Relaxed structures: R-3c NdAlO3(11-20) on C2221 BaNb2O6(010)

2 cells of NdAlO3(11-20) on 1 of BaNb2O6(010), with [2-201] along [100]; the film is strained by +3.5% and −2.5% in the plane and −0.9% along its normal. The learned potential PET-MAD placed the film on the substrate, for up to three pairs of terminations. DFT then relaxed up to 6 Å on each side of the interface, with the rest of the substrate held and the rest of the film rigid, and the same atoms of each slab alone.

The interface (28 Al, 12 Ba, 24 Nb, 28 Nd and 156 O atoms), relaxed in r2SCAN+rVV10:
248
Lattice="7.7481 0 0 0 10.291 0 0 0 50.4" pbc="T T F"
O 2.145 5.665 6.736
O 5.612 9.771 6.728
O 6.029 2.461 7.895
O 1.72 2.679 7.898
Ba 3.873 7.713 7.904
O 0.125 0.293 8.136
Nb 5.693 0.52 8.149
O 7.624 4.846 8.135
Nb 2.049 4.622 8.155
O 3.744 0.775 8.26
O 4.002 4.357 8.277
Ba 0.001 7.717 8.597
Nb 1.81 0.953 8.652
Nb 5.935 4.185 8.653
O 5.578 6.231 9.3
O 2.163 6.31 9.288
O 5.583 9.124 9.286
O 2.17 9.202 9.301
O 5.97 1.124 10.412
O 1.778 4.018 10.417
O 1.719 1.225 10.473
O 6.029 3.915 10.473
O 7.736 6.285 10.994
O 0.013 9.147 10.997
Nb 2.041 5.707 11.17
Nb 5.865 6.056 11.22
Nb 1.888 9.38 11.222
Nb 5.713 9.727 11.167
O 3.888 5.453 11.468
O 3.862 9.976 11.466
Ba 3.875 2.573 11.561
O 2.237 7.697 11.962
O 5.515 7.737 11.963
Ba 0.002 2.572 12.05
O 1.502 0 12.937
O 6.291 0 12.937
O 1.457 5.146 12.937
O 6.247 5.146 12.937
Ba 0 7.718 13.822
O 2.228 2.57 13.906
O 5.52 2.576 13.906
O 3.87 0.347 14.395
O 3.878 4.798 14.395
Ba 3.874 7.718 14.504
Nb 5.663 0.748 14.63
Nb 2.086 4.397 14.63
Nb 1.812 0.793 14.685
Nb 5.936 4.353 14.685
O 0.008 1.198 14.892
O 7.74 3.948 14.892
O 1.688 6.265 15.394
O 6.064 6.263 15.423
O 1.685 9.174 15.423
O 6.06 9.172 15.394
O 2.186 1.119 16.598
O 5.559 1.117 16.569
O 2.19 4.028 16.569
O 5.562 4.026 16.598
O 3.866 6.343 17.1
O 3.882 9.093 17.1
Nb 2.062 5.938 17.306
Nb 5.686 9.498 17.306
Nb 5.96 5.894 17.362
Nb 1.788 9.543 17.362
Ba 0 2.573 17.488
O 0.004 5.493 17.597
O 7.744 9.944 17.597
O 1.646 7.715 18.086
O 6.102 7.721 18.086
Ba 3.874 2.573 18.169
O 2.417 0 19.055
O 5.376 0 19.055
O 2.373 5.146 19.055
O 5.331 5.146 19.055
O 6.11 2.534 20.049
O 1.639 2.61 20.049
Ba 3.874 7.717 20.152
O 7.722 0.333 20.508
O 0.027 4.812 20.507
Ba 0 7.717 20.563
Nb 1.764 0.775 20.713
Nb 5.985 4.369 20.712
Nb 5.665 0.729 20.829
Nb 2.084 4.414 20.829
O 3.869 1.145 20.971
O 3.879 3.999 20.97
O 5.657 6.187 21.609
O 2.091 9.247 21.609
O 2.088 6.287 21.7
O 5.66 9.148 21.699
O 1.765 1.206 22.614
O 5.984 3.938 22.614
O 5.983 1.071 22.704
O 1.766 4.071 22.704
Nb 5.779 5.731 23.546
Nb 1.968 9.703 23.547
Ba 3.875 2.571 23.599
Nb 1.923 5.81 23.696
Nb 5.825 9.623 23.696
O 5.841 7.576 23.806
O 1.909 7.858 23.807
Ba 0 2.572 23.892
O 3.87 5.527 23.908
O 3.879 9.907 23.908
O 0.002 5.636 23.976
O 0 9.798 23.976
O 1.953 0.634 25.314
O 5.712 1.358 25.26
O 2.038 3.782 25.26
O 5.796 4.509 25.313
O 1.979 6.261 25.649
O 5.77 9.17 25.649
Nd 3.922 0.051 26.576
O 0.001 2.571 26.561
Nd 0.035 5.141 26.559
Nd 3.827 5.089 26.576
O 0.001 7.716 26.625
Nd 7.715 10.289 26.559
Al 5.829 2.492 26.665
Al 1.921 2.647 26.665
O 3.875 2.569 26.79
Al 1.915 7.633 26.792
O 3.875 7.714 26.784
Al 5.835 7.798 26.792
O 5.89 6.235 27.675
O 1.861 9.196 27.674
O 5.944 1.107 27.86
O 1.808 4.032 27.86
O 1.84 1.448 28.061
O 5.908 3.691 28.061
O 1.853 6.623 28.247
O 5.895 8.807 28.247
O 3.867 0 29.096
O 3.883 5.142 29.096
Al 1.954 0.009 29.236
Nd 0.001 2.569 29.249
Al 5.796 5.13 29.236
Nd 3.875 2.569 29.292
Al 1.946 5.143 29.313
Nd 0.001 7.715 29.317
Nd 3.875 7.715 29.299
Al 5.803 10.287 29.313
O 7.726 5.15 29.447
O 0.023 10.277 29.448
O 5.697 6.585 30.423
O 2.057 8.846 30.424
O 5.684 1.425 30.473
O 2.07 3.715 30.473
O 2.075 1.142 30.717
O 5.672 3.998 30.717
O 2.059 6.261 30.781
O 5.686 9.169 30.78
O 0.001 2.571 31.741
O 0.001 7.717 31.741
Al 1.938 2.57 31.923
Al 5.812 2.57 31.923
Nd 3.873 5.142 31.914
Nd 7.746 5.143 31.932
Al 1.938 7.715 31.923
Al 5.812 7.715 31.923
Nd 3.873 10.288 31.914
Nd 7.746 10.289 31.932
O 3.875 2.567 32.104
O 3.875 7.712 32.104
O 5.918 1.226 33.158
O 1.838 3.913 33.16
O 5.918 6.372 33.158
O 1.838 9.059 33.16
O 1.833 1.341 33.323
O 5.915 3.8 33.322
O 1.833 6.487 33.323
O 5.915 8.945 33.322
O 3.875 5.144 34.377
O 3.875 10.29 34.377
Nd 7.747 2.569 34.55
Nd 7.747 7.715 34.55
Nd 3.872 2.571 34.567
Al 1.938 5.143 34.558
Al 5.812 5.143 34.559
Nd 3.872 7.716 34.567
Al 1.938 10.288 34.558
Al 5.812 10.288 34.559
O 0.001 5.14 34.74
O 0.001 10.285 34.74
O 5.712 1.34 35.795
O 2.044 3.799 35.794
O 5.712 6.486 35.795
O 2.044 8.945 35.794
O 2.041 1.227 35.958
O 5.707 3.914 35.958
O 2.041 6.372 35.958
O 5.707 9.059 35.958
O 0.001 2.571 37.012
O 0.001 7.717 37.012
Al 1.938 2.57 37.194
Al 5.812 2.57 37.194
Nd 3.873 5.142 37.185
Nd 7.746 5.143 37.203
Al 1.938 7.715 37.194
Al 5.812 7.715 37.194
Nd 3.873 10.288 37.185
Nd 7.746 10.289 37.203
O 3.875 2.567 37.375
O 3.875 7.712 37.375
O 5.909 1.135 38.376
O 1.846 4.005 38.376
O 5.909 6.281 38.376
O 1.846 9.151 38.376
O 1.849 1.42 38.681
O 5.899 3.722 38.681
O 1.849 6.565 38.681
O 5.899 8.867 38.681
O 3.874 -0.001 39.775
O 3.874 5.145 39.775
Al 1.928 0.004 39.878
Nd 3.872 2.572 39.856
Nd 7.747 2.571 39.869
Al 1.928 5.149 39.878
Al 5.822 5.138 39.879
Nd 3.872 7.717 39.856
Nd 7.747 7.717 39.869
Al 5.822 10.283 39.879
O 0 5.141 39.994
O 0 10.287 39.994
O 5.759 1.452 40.939
O 1.992 3.691 40.939
O 5.759 6.597 40.939
O 1.992 8.836 40.939
O 1.987 1.138 41.496
O 5.76 4.005 41.496
O 1.987 6.284 41.496
O 5.76 9.15 41.496
Al 5.792 2.392 42.444
Al 1.958 2.751 42.446
Al 5.792 7.537 42.444
Al 1.958 7.896 42.446
O 7.747 2.572 42.489
O 7.747 7.717 42.489
Nd 7.746 0 42.64
O 3.874 2.571 42.616
Nd 7.746 5.145 42.64
O 3.874 7.716 42.616
Nd 3.872 -0.001 42.695
Nd 3.872 5.145 42.695
O 5.83 0.996 43.585
O 1.916 4.146 43.587
O 5.83 6.141 43.585
O 1.916 9.291 43.587

The strained slab of R-3c NdAlO3(11-20) alone (28 Al, 28 Nd and 84 O atoms), relaxed in r2SCAN+rVV10:
140
Lattice="7.7481 0 0 0 10.291 0 0 0 32" pbc="T T F"
O 1.962 0.961 7.073
O 5.789 4.171 7.073
O 1.962 6.107 7.073
O 5.789 9.317 7.073
O 0.001 2.566 8.015
Nd 0.002 5.138 7.969
Nd 3.876 5.139 8.022
O 0.001 7.712 8.015
Nd 0.002 10.284 7.969
Nd 3.876 10.284 8.021
Al 1.91 2.381 8.166
O 3.876 2.565 8.172
Al 5.841 2.751 8.166
Al 1.91 7.527 8.166
O 3.876 7.711 8.172
Al 5.841 7.896 8.166
O 5.876 1.105 9.08
O 1.876 4.026 9.08
O 5.876 6.251 9.08
O 1.875 9.172 9.08
O 1.869 1.489 9.704
O 5.88 3.642 9.704
O 1.869 6.635 9.704
O 5.881 8.788 9.704
O 3.875 5.14 10.546
O 3.875 10.285 10.545
Nd 0.001 2.566 10.738
Nd 3.876 2.566 10.709
Al 1.949 5.133 10.709
Al 5.801 5.144 10.708
Nd 0.001 7.711 10.738
Nd 3.876 7.711 10.708
Al 1.949 10.279 10.709
Al 5.801 10.29 10.708
O 0.001 5.137 10.828
O 0.001 10.283 10.828
O 5.712 1.458 11.849
O 2.042 3.674 11.85
O 5.713 6.603 11.849
O 2.042 8.82 11.85
O 2.048 1.081 12.23
O 5.699 4.051 12.23
O 2.048 6.227 12.23
O 5.699 9.196 12.23
O 0.001 2.567 13.183
O 0.001 7.713 13.183
Al 1.938 2.566 13.365
Al 5.812 2.566 13.364
Nd 3.873 5.138 13.356
Nd 7.747 5.139 13.373
Al 1.938 7.712 13.365
Al 5.812 7.712 13.364
Nd 3.873 10.284 13.356
Nd 7.747 10.285 13.373
O 3.875 2.563 13.546
O 3.875 7.708 13.546
O 5.918 1.222 14.6
O 1.838 3.909 14.601
O 5.918 6.368 14.6
O 1.838 9.055 14.601
O 1.834 1.337 14.764
O 5.915 3.796 14.764
O 1.834 6.483 14.764
O 5.915 8.941 14.764
O 3.876 5.14 15.818
O 3.876 10.286 15.818
Nd -0.001 2.566 15.991
Nd 3.873 2.567 16.009
Al 1.938 5.139 16
Al 5.813 5.139 16
Nd -0.001 7.711 15.991
Nd 3.873 7.712 16.009
Al 1.938 10.284 16
Al 5.813 10.284 16
O 0.001 5.136 16.181
O 0.001 10.281 16.181
O 5.712 1.336 17.237
O 2.044 3.795 17.235
O 5.712 6.482 17.237
O 2.044 8.941 17.235
O 2.041 1.223 17.399
O 5.708 3.91 17.4
O 2.041 6.368 17.399
O 5.708 9.055 17.4
O 0.001 2.567 18.454
O 0.001 7.713 18.454
Al 1.938 2.566 18.636
Al 5.812 2.566 18.636
Nd 3.873 5.138 18.627
Nd 7.747 5.139 18.644
Al 1.938 7.712 18.636
Al 5.812 7.712 18.636
Nd 3.873 10.284 18.627
Nd 7.747 10.285 18.644
O 3.875 2.563 18.817
O 3.875 7.708 18.817
O 5.91 1.132 19.817
O 1.847 4.001 19.818
O 5.91 6.277 19.817
O 1.847 9.147 19.818
O 1.849 1.416 20.123
O 5.899 3.718 20.123
O 1.849 6.561 20.123
O 5.899 8.863 20.123
O 3.875 5.141 21.217
O 3.875 10.286 21.217
Al 1.929 0 21.32
Nd -0.001 2.567 21.311
Nd 3.872 2.568 21.298
Al 1.929 5.145 21.32
Al 5.822 5.134 21.32
Nd -0.001 7.713 21.311
Nd 3.872 7.713 21.298
Al 5.822 10.28 21.32
O 0.001 5.137 21.435
O 0.001 10.283 21.435
O 5.76 1.448 22.381
O 1.993 3.687 22.381
O 5.76 6.593 22.381
O 1.993 8.832 22.381
O 1.987 1.134 22.938
O 5.761 4.001 22.938
O 1.987 6.28 22.938
O 5.761 9.147 22.938
Al 5.792 2.388 23.886
O -0.001 2.568 23.93
Al 1.959 2.747 23.887
Al 5.792 7.534 23.886
O -0.001 7.713 23.93
Al 1.959 7.893 23.887
O 3.875 2.567 24.058
Nd 3.873 5.141 24.136
Nd 7.747 5.141 24.082
O 3.875 7.712 24.058
Nd 3.873 10.286 24.136
Nd 7.747 10.287 24.082
O 5.83 0.992 25.026
O 1.917 4.142 25.028
O 5.83 6.137 25.026
O 1.917 9.287 25.028
